Relaxed crystal structures

Y3Ni2In3 (P-62m), relaxed in r2SCAN:
{"group": "P-62m", "cell": {"a": 7.459, "c": 3.658}, "sites": [["Y", "3f", 0.4194, 0, 0], ["Ni", "2d", "1/3", "2/3", 0.5], ["In", "3g", 0.7617, 0, 0.5]]}

YNiIn2 (Cmcm), relaxed in r2SCAN:
{"group": "Cmcm", "cell": {"a": 4.318, "b": 10.458, "c": 7.299}, "sites": [["Y", "4c", 0, 0.0677, 0.25], ["Ni", "4c", 0, 0.7873, 0.25], ["In", "8f", 0, 0.3555, 0.0499]]}

Y2Ni2In (P4/mbm), relaxed in r2SCAN:
{"group": "P4/mbm", "cell": {"a": 7.374, "c": 3.672}, "sites": [["Y", "4g", 0.1781, 0.6781, 0], ["Ni", "4h", 0.3836, 0.8836, 0.5], ["In", "2b", 0, 0, 0.5]]}

Y2In3 (P4/mbm), relaxed in r2SCAN:
{"group": "P4/mbm", "cell": {"a": 7.578, "c": 4.629}, "sites": [["Y", "4g", 0.1707, 0.6707, 0], ["In", "4h", 0.3679, 0.8679, 0.5], ["In", "2b", 0, 0, 0.5]]}
